Relaxed structures from a DFT study of interstitial O near the interface of amorphous Al2O3 on amorphous InGaZnO4

They can include metastable forms and reference structures, such as a clean host or a free molecule. Learned potentials proposed many of the starting structures, and made any amorphous part.

A periodic cell (Al52Ga20In20O159Zn20), relaxed in r2SCAN:
271
Lattice="11 0 0 0 11 0 0 0 25.6374" pbc="T T T"
O 7.58 9.493 0.202
O 0.29 9.937 0.227
Ga 8.296 3.761 0.279
In 2.57 3.968 0.463
O 5.697 7.209 0.631
Zn 6.949 0.264 0.657
Zn 3.559 0.556 0.665
Ga 5.686 5.322 1.047
O 8.972 5.356 1.013
In 9.419 9.106 1.029
In 3.571 7.529 1.068
O 1.388 7.737 1.132
O 5.858 3.25 1.159
In 10.953 6.162 1.154
O 3.836 5.403 1.285
O 3.111 2.236 1.614
O 9.078 2.699 1.597
Zn 10.981 2.922 1.624
O 3.326 9.821 1.554
O 0.4 0.999 1.722
Zn 1.454 9.66 1.851
O 0.931 4.497 2.164
O 5.794 0.288 2.305
O 8.783 10.624 2.423
Ga 5.78 2.117 2.539
O 9.643 7.559 2.517
O 6.393 5.62 2.825
Zn 8.424 5.844 2.847
Ga 10.353 0.328 3.059
O 4.264 7.724 3.081
Ga 2.854 2.063 3.406
Zn 8.831 2.917 3.498
O 0.377 9.761 3.496
In 4.22 9.908 3.455
O 1.039 6.735 3.738
O 7.17 2.042 3.771
O 4.612 2.686 3.888
Zn 5.015 4.708 3.96
Ga 1.327 4.885 3.959
Ga 10.718 8.013 3.973
O 2.865 0.391 4.086
In 7.355 10.894 4.084
O 9.352 4.622 4.162
O 1.632 3.018 4.332
Zn 2.864 7.145 4.295
In 5.997 7.38 4.271
O 10.089 1.489 4.468
O 3.217 5.202 4.529
O 5.95 9.441 4.467
O 7.883 7.011 4.996
O 2.869 8.915 5.077
Zn 1.567 10.337 5.071
O 6.344 4.208 5.348
Ga 5.848 2.435 5.437
O 8.724 10.008 5.419
Zn 0.166 2.883 5.662
In 8.238 5.104 5.829
O 10.609 8.107 5.773
O 6.639 0.875 5.942
O 0.84 4.861 5.882
O 4.931 7.011 6.084
In 9.698 0.502 6.417
In 2.81 4.079 6.358
O 4.313 2.472 6.635
In 8.652 8.243 6.635
Zn 0.296 6.511 6.677
O 0.666 10.7 6.731
In 3.708 8.453 6.912
O 9.729 2.567 7.049
O 1.567 2.478 7.151
O 9.441 6.241 7.335
Zn 2.968 1.139 7.413
O 4.081 10.493 7.425
O 1.694 7.676 7.574
In 6.288 10.747 7.644
O 7.223 5.126 7.718
Zn 5.386 6.048 7.665
O 6.971 8.731 7.831
O 3.965 4.755 7.916
Ga 0.719 9.261 7.883
O 6.765 3.781 7.983
O 8.428 0.251 8.119
Ga 4.95 3.175 8.323
In 8.141 2.316 8.587
O 10.037 8.944 8.636
O 6.055 1.642 8.655
In 0.242 2.945 8.761
Zn 8.728 5.508 9.037
O 4.119 8.318 8.998
O 3.239 1.06 9.438
O 1.821 9.651 9.385
Ga 3.798 10.181 9.381
O 10.861 1.073 9.608
O 9.381 3.749 9.575
O 5.746 6.154 9.591
Zn 2.218 7.552 9.553
In 6.252 8.166 9.757
O 1.733 3.756 9.908
O 5.659 10.284 9.915
In 9.32 10.783 9.973
O 4.69 3.379 10.18
O 8.311 7.007 10.245
Ga 9.998 7.807 10.166
Zn 1.495 0.342 10.26
O 0.458 6.758 10.304
Zn 6.032 1.221 10.544
O 8.049 1.384 10.617
Ga 4.581 5.179 10.69
Ga 3.015 2.69 10.845
O 3.139 6.458 10.851
O 9.798 9.29 11.317
In 1.345 5.189 11.506
O 2.109 1.352 11.749
In 9.152 2.778 11.725
O 3.382 9.387 11.828
Zn 7.465 6.218 11.96
O 5.875 8.454 12.024
O 3.166 4.128 12.126
Ga 4.198 7.507 12.058
O 10.882 3.764 12.153
O 5.386 5.926 12.247
O 5.205 1.216 12.252
O 8.055 4.461 12.372
Zn 5.036 10.311 12.396
O 10.135 1.121 12.826
Ga 0.956 1.282 13.127
Ga 9.799 8.847 13.112
O 8.291 7.688 13.213
Ga 2.285 9.155 13.34
O 0.568 8.228 13.367
Zn 4.272 4.755 13.551
O 3.2 7.4 13.563
Ga 5.945 1.99 13.71
O 0.899 5.492 13.66
O 7.804 2.17 13.811
Ga 6.7 8.406 13.795
Al 0.02 4.006 13.904
O 1.482 10.741 13.976
O 5.86 3.777 14.06
Al 7.731 4.044 14.061
O 6.288 10.179 14.075
O 1.038 2.642 14.323
Al 0.748 6.933 14.584
O 9.494 9.878 14.578
In 9.303 1.002 14.806
O 9.481 3.94 14.812
O 7.437 5.565 15.031
O 3.153 9.276 15.122
O 4.119 5.708 15.343
O 5.748 7.61 15.25
O 5.318 1.42 15.398
Al 3.648 7.538 15.362
O 10.244 7.18 15.481
Al 1.963 10.434 15.71
Al 6.196 10.909 15.685
O 3.081 3.423 15.825
O 1.979 6.804 15.802
Al 5.819 5.708 15.856
Al 8.699 6.432 15.967
Al 9.872 8.909 16.023
Al 1.393 2.547 16.097
Al 2.463 5.072 16.126
O 7.841 0.27 16.239
O 2.233 1.022 16.313
O 0.699 4.279 16.35
O 10.525 1.894 16.378
Al 4.601 2.757 16.416
O 8.243 8.171 16.358
O 0.471 9.636 16.396
Al 9.84 3.589 16.658
O 5.737 4.104 16.787
O 5.559 9.734 16.811
Al 6.562 8.208 16.949
O 8.071 2.802 17.192
O 8.922 5.146 17.182
O 3.965 7.678 17.299
O 6.617 6.389 17.397
Al 7.285 4.317 17.617
O 2.725 10.169 17.687
Al 7.908 1.156 17.772
Al 4.199 9.322 17.848
O 4.285 1.935 17.932
O 2.597 5.224 17.89
O 1.525 2.557 18.1
Al 0.974 9.577 18.118
Al 2.626 1.06 18.159
Al 2.752 6.893 18.353
O 10.277 3.49 18.512
Al 1.132 4.331 18.518
O 6.489 0.545 18.642
O 1.384 7.948 18.592
O 10.193 9.086 18.598
Al 10.891 1.806 18.726
O 6.794 8.514 18.721
O 9.334 0.819 18.755
O 0.098 5.755 18.844
O 0.866 0.205 18.856
Al 9.457 5.037 19.224
Al 7.214 6.788 19.151
O 7.476 4.722 19.33
Al 10.69 7.429 19.29
O 8.942 6.821 19.367
Al 5.114 1.51 19.472
O 4.569 9.348 19.626
Al 9.482 10.307 19.667
Al 6.394 9.976 19.791
O 3.34 0.875 19.895
O 3.476 6.768 19.963
O 1.846 4.278 20.305
O 5.961 6.391 20.349
O 5.987 2.801 20.444
O 0.438 1.913 20.494
O 7.995 10.209 20.523
Al 0.978 0.196 20.743
Al 6.155 4.622 20.77
Al 4.862 7.767 20.753
O 2.062 9.752 20.843
O 5.574 0.351 20.88
O 9.79 4.7 20.95
Al 2.947 5.475 21.03
O 0.115 7.461 21.013
Al 3.758 10.453 20.958
O 10.442 10.377 21.1
Al 1.312 3.038 21.452
O 6.22 8.781 21.459
O 4.378 4.573 21.606
Al 6.6 1.661 21.804
Al 0.081 5.774 21.824
Al 1.671 8.171 21.771
O 3.633 8.296 22.004
Al 7.6 9.627 22.142
O 8.265 2.343 22.23
O 1.859 6.294 22.158
O 7.19 4.859 22.285
Al 8.866 4.192 22.377
O 2.698 2.464 22.471
O 1.012 0.451 22.554
O 0.482 4.007 22.639
O 3.872 10.95 22.761
Al 4.147 3.378 22.892
Al 10.613 10.241 22.883
O 6.999 0.116 23.014
O 9.065 9.083 22.998
O 5.615 2.408 23.112
O 9.802 5.938 23.1
Al 2.478 0.877 23.304
O 0.769 8.853 23.273
O 5.03 6.458 23.568
Al 4.15 7.928 23.628
Al 6.58 5.773 23.684
Al 5.355 10.848 23.737
Al 9.289 7.464 23.759
Al 8.7 1.722 23.851
O 9.998 0.543 24.186
O 9.316 3.543 24.175
O 7.584 7.173 24.18
O 5.365 9.142 24.242
Al 0.095 3.971 24.32
O 4.06 3.495 24.66
O 2.832 8.057 24.758
O 2.155 0.577 24.967
Al 5.716 2.67 25.002
Al 1.052 8.41 25.01
O 6.685 4.617 25.068
O 5.202 0.836 25.218
O 7.507 1.972 25.166
O 0.998 5.182 25.202
O 10.273 7.683 25.225
Al 6.565 8.236 25.183
O 0.583 2.61 25.333
Al 0.446 0.773 25.492

A periodic cell (Al52Ga20In20O159Zn20), relaxed in r2SCAN:
271
Lattice="11 0 0 0 11 0 0 0 25.6374" pbc="T T T"
O 7.574 9.487 0.192
O 0.277 9.931 0.232
Ga 8.288 3.753 0.284
In 2.564 3.962 0.465
O 5.671 7.212 0.608
Zn 6.936 0.252 0.656
Zn 3.556 0.541 0.665
Ga 5.681 5.328 1.031
O 8.961 5.353 1.005
In 9.407 9.089 1.033
In 10.94 6.154 1.146
In 3.555 7.521 1.072
O 1.374 7.729 1.128
O 5.859 3.242 1.16
O 3.832 5.394 1.292
O 3.102 2.226 1.608
O 9.074 2.7 1.604
Zn 10.974 2.916 1.634
O 3.305 9.804 1.55
O 0.389 0.99 1.728
Zn 1.435 9.646 1.86
O 0.923 4.497 2.157
O 5.749 0.262 2.281
O 8.768 10.602 2.421
Ga 5.77 2.09 2.527
O 9.627 7.541 2.523
O 6.387 5.644 2.798
Zn 8.413 5.812 2.849
Ga 10.332 0.319 3.057
O 4.254 7.711 3.086
Ga 2.844 2.06 3.401
In 4.215 9.899 3.444
Zn 8.805 2.914 3.51
O 0.355 9.748 3.502
O 7.176 1.973 3.729
O 1.037 6.732 3.74
O 4.607 2.673 3.877
Zn 5.005 4.695 3.91
Ga 1.298 4.881 3.957
Ga 10.704 7.994 3.979
O 2.861 0.387 4.079
In 7.349 10.867 4.094
O 9.358 4.615 4.162
O 1.61 3.013 4.314
Zn 2.859 7.133 4.309
In 5.975 7.355 4.292
O 10.072 1.468 4.474
O 3.21 5.184 4.519
O 5.939 9.421 4.469
O 7.835 6.968 5.059
O 2.856 8.917 5.065
Zn 1.557 10.342 5.056
O 6.44 4.163 5.175
Ga 5.839 2.442 5.426
O 8.709 9.987 5.434
Zn 0.174 2.849 5.659
O 10.566 8.057 5.779
O 6.632 0.887 5.943
O 0.806 4.854 5.88
In 8.239 5.055 5.857
O 4.874 7.005 6.101
In 9.707 0.467 6.426
In 2.783 4.101 6.356
O 4.316 2.523 6.628
Zn 0.253 6.488 6.703
In 8.623 8.223 6.651
O 0.669 10.669 6.724
In 3.697 8.502 6.899
O 1.598 2.459 7.135
O 9.817 2.503 7.08
Zn 3 1.152 7.396
O 9.354 6.211 7.371
O 4.111 10.526 7.416
O 1.688 7.668 7.573
O 6.196 4.419 7.691
Zn 5.179 6.102 7.747
In 6.32 10.803 7.675
O 7.619 4.25 7.801
O 6.975 8.767 7.842
Ga 0.727 9.257 7.902
O 3.752 4.773 8.023
O 8.443 0.26 8.142
Ga 4.9 3.216 8.338
O 6.162 1.813 8.62
In 8.218 2.349 8.591
O 10.049 8.929 8.645
In 0.313 2.89 8.773
O 4.152 8.334 8.982
Zn 8.741 5.441 9.087
O 3.289 1.084 9.434
O 1.864 9.649 9.376
Ga 3.825 10.199 9.369
Zn 2.24 7.525 9.537
O 10.914 1.018 9.61
O 9.504 3.713 9.646
O 5.801 6.187 9.592
In 6.285 8.202 9.757
O 5.691 10.358 9.869
O 1.745 3.718 9.971
In 9.334 10.792 10.002
O 4.728 3.396 10.207
O 8.345 6.973 10.248
Ga 10.021 7.791 10.17
Zn 1.551 0.325 10.28
O 0.487 6.747 10.312
Zn 6.068 1.3 10.522
O 8.081 1.411 10.624
Ga 4.622 5.201 10.701
O 3.178 6.466 10.849
Ga 3.055 2.694 10.888
O 9.802 9.275 11.318
In 1.351 5.171 11.536
In 9.21 2.795 11.748
O 2.162 1.33 11.767
O 3.402 9.407 11.823
Zn 7.499 6.226 11.975
Ga 4.219 7.533 12.048
O 5.895 8.495 11.995
O 3.194 4.139 12.148
O 5.224 1.246 12.231
O 10.913 3.774 12.262
O 5.418 5.958 12.256
O 8.059 4.459 12.365
Zn 5.043 10.348 12.39
O 10.145 1.087 12.809
Ga 0.964 1.267 13.109
Ga 9.814 8.858 13.115
O 8.299 7.702 13.217
Ga 2.306 9.162 13.339
O 0.582 8.237 13.365
Zn 4.297 4.78 13.556
O 3.231 7.423 13.56
Ga 5.957 2.002 13.703
O 0.965 5.51 13.679
O 7.814 2.167 13.806
Ga 6.705 8.423 13.783
Al 0.091 4.026 14.034
O 1.494 10.733 13.977
O 5.878 3.789 14.066
Al 7.748 4.045 14.057
O 6.286 10.193 14.068
O 1.058 2.584 14.329
Al 0.766 6.953 14.588
O 9.503 9.888 14.583
In 9.319 1.015 14.801
O 9.472 3.914 14.82
O 7.453 5.572 15.028
O 3.177 9.288 15.129
O 5.763 7.62 15.244
O 4.128 5.72 15.344
O 5.323 1.431 15.39
Al 3.666 7.551 15.363
O 10.255 7.188 15.479
Al 1.977 10.438 15.708
Al 6.2 10.92 15.68
O 3.092 3.433 15.822
Al 5.832 5.714 15.847
O 1.995 6.832 15.811
Al 8.707 6.445 15.968
Al 9.884 8.918 16.024
Al 1.418 2.546 16.09
Al 2.452 5.081 16.1
O 7.845 0.286 16.233
O 0.68 4.285 16.162
O 2.252 1.022 16.319
O 10.538 1.893 16.415
Al 4.612 2.769 16.411
O 8.256 8.182 16.364
O 0.484 9.64 16.395
Al 9.838 3.595 16.651
O 5.747 4.115 16.786
O 5.568 9.741 16.808
Al 6.573 8.217 16.945
O 8.081 2.816 17.204
O 8.936 5.159 17.183
O 3.979 7.677 17.304
O 6.631 6.396 17.391
Al 7.292 4.333 17.615
O 2.736 10.17 17.692
Al 7.909 1.164 17.769
Al 4.209 9.323 17.846
O 4.295 1.949 17.929
O 2.553 5.223 17.872
O 1.539 2.591 18.072
Al 0.987 9.585 18.116
Al 2.637 1.07 18.155
Al 2.748 6.891 18.34
O 10.308 3.515 18.495
O 6.492 0.551 18.64
Al 1.155 4.328 18.612
O 1.389 7.955 18.594
O 10.204 9.099 18.599
Al 10.893 1.809 18.673
O 6.795 8.52 18.719
O 0.879 0.224 18.835
O 9.335 0.827 18.751
O 0.115 5.761 18.87
Al 9.463 5.051 19.219
Al 7.219 6.796 19.15
O 7.485 4.735 19.328
Al 10.698 7.443 19.295
O 8.951 6.833 19.36
Al 5.121 1.521 19.468
O 4.569 9.354 19.626
Al 9.48 10.317 19.663
Al 6.394 9.982 19.79
O 3.343 0.892 19.889
O 3.477 6.758 19.953
O 1.869 4.269 20.334
O 5.964 6.398 20.346
O 5.994 2.809 20.441
O 0.446 1.932 20.46
O 7.995 10.214 20.521
Al 0.977 0.215 20.727
Al 4.86 7.772 20.747
Al 6.161 4.629 20.769
O 2.06 9.768 20.837
O 5.574 0.36 20.876
O 9.792 4.705 20.945
Al 3.757 10.467 20.949
Al 2.958 5.487 21.05
O 0.112 7.476 21.02
O 10.444 10.393 21.092
Al 1.307 3.025 21.47
O 6.217 8.788 21.455
O 4.386 4.577 21.612
Al 6.603 1.668 21.803
Al 0.075 5.784 21.826
Al 1.668 8.186 21.772
O 3.623 8.291 21.998
Al 7.598 9.631 22.139
O 8.268 2.345 22.229
O 1.851 6.299 22.16
O 7.193 4.861 22.283
Al 8.871 4.196 22.378
O 1.006 0.482 22.538
O 2.7 2.469 22.483
O 0.466 4.003 22.641
O 3.867 10.953 22.752
Al 4.15 3.381 22.897
Al 10.612 10.256 22.876
O 6.997 0.119 23.01
O 9.066 9.087 22.989
O 5.616 2.41 23.111
O 9.792 5.942 23.093
Al 2.474 0.876 23.305
O 0.773 8.876 23.272
O 5.026 6.46 23.552
Al 4.141 7.927 23.626
Al 6.576 5.773 23.68
Al 5.35 10.852 23.728
Al 9.279 7.468 23.753
Al 8.698 1.722 23.852
O 9.998 0.544 24.182
O 9.312 3.542 24.179
O 7.575 7.176 24.173
O 5.356 9.145 24.23
Al 0.091 3.958 24.326
O 4.06 3.497 24.662
O 2.822 8.049 24.755
O 2.147 0.562 24.964
Al 5.712 2.667 25.004
Al 1.045 8.413 25.008
O 6.676 4.617 25.064
O 5.194 0.834 25.209
O 7.503 1.967 25.166
O 0.994 5.175 25.197
O 10.266 7.681 25.216
Al 6.552 8.239 25.173
O 0.581 2.601 25.339
Al 0.441 0.765 25.499

A periodic cell (Al52Ga20In20O159Zn20), relaxed in r2SCAN:
271
Lattice="11 0 0 0 11 0 0 0 25.6374" pbc="T T T"
O 7.583 9.49 0.222
O 0.297 9.92 0.221
Ga 8.32 3.757 0.301
In 2.59 3.961 0.49
Zn 6.931 0.256 0.68
Zn 3.566 0.568 0.699
O 5.734 7.18 0.663
In 9.429 9.099 1.033
Ga 5.702 5.293 1.095
O 8.974 5.343 1.071
In 3.602 7.528 1.071
O 1.407 7.728 1.118
O 5.859 3.229 1.203
In 10.96 6.152 1.15
O 3.848 5.402 1.304
O 9.136 2.674 1.576
Zn 0.037 2.889 1.612
O 3.376 9.822 1.591
O 0.43 0.968 1.715
O 3.084 2.224 1.657
Zn 1.498 9.659 1.818
O 0.946 4.481 2.156
O 5.837 0.307 2.358
O 9.647 7.547 2.515
O 8.832 10.583 2.468
Ga 5.87 2.143 2.638
O 6.407 5.551 2.886
Zn 8.453 5.829 2.925
Ga 10.4 0.312 3.069
O 4.318 7.712 3.079
Ga 2.892 2.037 3.46
Zn 8.926 2.901 3.479
O 0.423 9.733 3.466
In 4.299 9.891 3.499
O 1.066 6.735 3.668
O 7.284 2.069 3.797
O 4.638 2.678 3.94
Ga 1.356 4.891 3.932
Ga 10.749 7.992 3.937
Zn 5.021 4.673 4.019
O 2.903 0.354 4.143
In 7.386 10.923 4.086
O 9.381 4.588 4.225
Zn 2.884 7.136 4.238
In 6.035 7.307 4.31
O 1.662 3.029 4.362
O 6.06 9.363 4.445
O 10.164 1.457 4.483
O 3.221 5.211 4.534
O 7.949 6.92 5.016
Zn 1.602 10.171 5.021
O 2.966 8.828 5.132
Zn 0.113 2.994 5.631
O 6.171 4.219 5.585
O 8.682 10.106 5.571
Ga 5.641 2.441 5.699
O 10.684 8.197 5.733
O 6.371 0.799 5.793
O 0.833 4.951 5.834
In 8.329 5.021 5.943
O 5.07 6.82 6.149
In 2.746 4.089 6.34
In 9.77 0.587 6.486
O 3.974 2.311 6.594
In 8.702 8.244 6.605
Zn 0.334 6.586 6.685
O 0.84 10.766 6.729
O 9.675 2.678 6.947
In 3.833 8.243 6.957
Zn 2.626 0.901 7.09
O 1.42 2.585 7.173
O 4.125 10.34 7.335
Zn 5.658 5.377 7.415
O 9.508 6.377 7.381
In 6.352 10.668 7.467
O 1.729 7.694 7.618
O 7.545 4.636 7.794
O 7.06 8.768 7.868
Ga 0.795 9.303 7.898
O 6.189 2.644 7.968
O 3.905 4.552 8.008
O 8.342 0.489 8.099
Ga 4.164 2.736 8.547
In 8.204 2.678 8.497
O 5.706 1.406 8.642
O 10.086 9.086 8.613
In 0.299 3.074 8.841
Zn 8.668 5.616 9.024
O 3.132 1.156 9.085
O 4.146 8.298 9.068
Ga 3.831 10.213 9.23
O 5.868 6.088 9.305
O 1.904 9.741 9.371
O 10.854 1.131 9.5
Zn 2.229 7.602 9.615
O 9.526 3.883 9.656
In 6.24 8.12 9.704
In 9.252 10.942 9.936
O 1.756 3.858 10.05
O 5.567 10.337 10.017
Zn 1.528 0.486 10.125
Ga 9.98 7.94 10.144
O 8.309 7.099 10.245
O 4.533 3.345 10.341
Ga 4.656 5.236 10.363
O 0.459 6.922 10.384
O 7.994 1.619 10.501
Zn 6.085 1.252 10.612
O 3.158 6.363 10.787
Ga 2.901 2.927 11.251
O 9.725 9.421 11.286
In 1.229 5.306 11.608
O 2.138 1.336 11.702
In 9.183 2.855 11.734
O 3.357 9.299 11.824
O 5.401 5.869 12.032
Zn 7.51 6.278 11.969
Ga 4.193 7.457 12.001
O 5.88 8.403 11.988
O 5.148 1.228 12.263
O 10.959 3.672 12.257
Zn 5.009 10.29 12.261
O 8.103 4.532 12.392
O 2.862 4.179 12.557
O 10.085 1.066 12.74
Ga 0.908 1.232 13.051
Ga 9.784 8.948 13.087
O 8.3 7.754 13.209
Ga 2.279 9.105 13.324
O 0.528 8.264 13.395
Zn 4.346 4.87 13.473
O 3.228 7.32 13.53
O 0.621 5.592 13.645
Ga 5.906 2.017 13.701
O 7.765 2.166 13.73
Ga 6.684 8.433 13.775
O 1.504 10.726 13.922
O 5.87 3.821 14.048
O 6.25 10.191 14.039
Al 0.067 3.981 14.054
Al 7.739 4.049 14.052
O 0.988 2.493 14.334
Al 0.656 6.977 14.636
O 9.493 9.941 14.585
In 9.291 1.072 14.778
O 9.432 3.778 14.827
O 7.469 5.575 15.031
O 3.115 9.226 15.104
O 5.74 7.601 15.227
Al 3.641 7.503 15.337
O 5.313 1.439 15.391
O 4.127 5.693 15.362
O 10.208 7.229 15.592
Al 1.949 10.428 15.658
Al 6.18 10.914 15.652
O 3.073 3.398 15.834
Al 5.833 5.687 15.833
O 1.968 6.775 15.759
Al 8.647 6.486 16.044
Al 9.836 8.97 16.04
Al 1.41 2.51 16.081
O 0.663 4.256 16.077
Al 2.446 5.046 16.088
O 7.821 0.302 16.212
O 2.252 0.99 16.314
Al 4.598 2.758 16.422
O 8.196 8.245 16.354
O 0.467 9.655 16.381
O 10.534 1.863 16.468
Al 9.826 3.567 16.659
O 5.748 4.099 16.789
O 5.534 9.744 16.791
Al 6.523 8.218 16.932
O 8.077 2.795 17.229
O 8.933 5.136 17.185
O 3.964 7.66 17.296
O 6.662 6.391 17.366
Al 7.29 4.308 17.624
O 2.731 10.155 17.704
Al 7.897 1.139 17.768
Al 4.195 9.307 17.849
O 4.293 1.935 17.939
O 2.523 5.205 17.859
O 1.54 2.577 18.061
Al 0.984 9.577 18.094
Al 2.635 1.049 18.152
Al 2.737 6.87 18.337
O 10.317 3.508 18.497
O 6.485 0.529 18.647
Al 10.885 1.786 18.641
Al 1.159 4.3 18.645
O 1.379 7.941 18.572
O 10.196 9.092 18.585
O 6.755 8.502 18.713
O 0.873 0.207 18.834
O 9.322 0.808 18.755
O 0.123 5.741 18.899
Al 7.212 6.786 19.144
Al 9.462 5.039 19.216
O 7.478 4.731 19.332
O 8.948 6.827 19.33
Al 10.699 7.434 19.283
Al 5.119 1.51 19.478
O 4.56 9.342 19.633
Al 9.482 10.303 19.666
Al 6.388 9.969 19.793
O 3.336 0.883 19.899
O 3.47 6.737 19.947
O 1.893 4.24 20.344
O 5.96 6.385 20.345
O 0.452 1.921 20.451
O 5.993 2.799 20.458
O 7.995 10.179 20.52
Al 0.983 0.205 20.722
Al 4.855 7.761 20.74
Al 6.163 4.621 20.787
O 2.067 9.755 20.849
O 5.572 0.349 20.883
O 9.777 4.703 20.947
O 0.108 7.474 21.012
Al 3.761 10.462 20.955
Al 2.962 5.472 21.06
O 10.448 10.384 21.094
Al 1.315 2.997 21.478
O 6.21 8.772 21.463
O 4.391 4.574 21.639
Al 6.603 1.655 21.822
Al 0.068 5.777 21.815
Al 1.67 8.172 21.771
O 3.627 8.252 22.003
Al 7.596 9.614 22.145
O 1.84 6.284 22.155
O 8.27 2.338 22.25
O 7.195 4.855 22.303
Al 8.875 4.189 22.389
O 1.016 0.474 22.541
O 2.71 2.458 22.503
O 0.461 3.986 22.632
O 3.88 10.928 22.765
Al 4.159 3.372 22.922
Al 10.618 10.245 22.876
O 6.995 0.102 23.015
O 9.068 9.077 22.995
O 5.623 2.397 23.134
O 9.799 5.935 23.095
Al 2.488 0.858 23.313
O 0.778 8.861 23.271
O 5.037 6.441 23.605
Al 4.164 7.915 23.629
Al 6.588 5.755 23.715
Al 9.291 7.46 23.76
Al 5.359 10.833 23.753
Al 8.71 1.721 23.872
O 10.008 0.533 24.185
O 9.328 3.54 24.196
O 7.593 7.161 24.196
Al 0.114 3.945 24.322
O 5.378 9.124 24.256
O 4.076 3.483 24.69
O 2.849 8.057 24.76
O 2.174 0.538 24.974
Al 5.73 2.658 25.037
Al 1.065 8.399 25.005
O 6.699 4.594 25.097
O 5.207 0.819 25.237
O 7.515 1.958 25.187
O 1.007 5.161 25.205
O 10.281 7.67 25.222
Al 6.577 8.221 25.207
O 0.614 2.582 25.318
Al 0.462 0.75 25.487
